Relaxed structures from a DFT study of a free-standing 0.94 nm diameter [111] nanowire of W (Im-3m); 12 atoms per repeat

They can include metastable forms, forms that only their symmetry keeps from distorting, and reference structures, such as a clean host or a free molecule. Many lattices were held, and may come from another functional.

A wire (12 W atoms), relaxed in PBEsol:
12
Lattice="2.7477 0 0 0 18.9 0 0 -9.45 16.3679" pbc="T F F"
W 0.929 3.51 4.627
W 1.819 5.94 4.627
W 1.832 2.226 6.741
W 0 4.725 6.69
W 0.916 7.224 6.741
W 2.735 1.037 8.91
W 0.916 3.431 8.931
W 1.832 6.019 8.931
W 0.013 8.413 8.91
W 1.845 2.252 11.015
W 0.903 7.198 11.015
W 0 4.725 11.069

A wire (12 W atoms), relaxed in r2SCAN:
12
Lattice="2.7477 0 0 0 18.9 0 0 -9.45 16.3679" pbc="T F F"
W 0.928 3.504 4.601
W 1.82 5.946 4.601
W 1.832 2.215 6.735
W 0 4.725 6.678
W 0.916 7.235 6.735
W 2.736 1.012 8.918
W 0.916 3.42 8.937
W 1.832 6.03 8.937
W 0.012 8.438 8.918
W 1.844 2.232 11.033
W 0.903 7.218 11.033
W 0 4.725 11.082
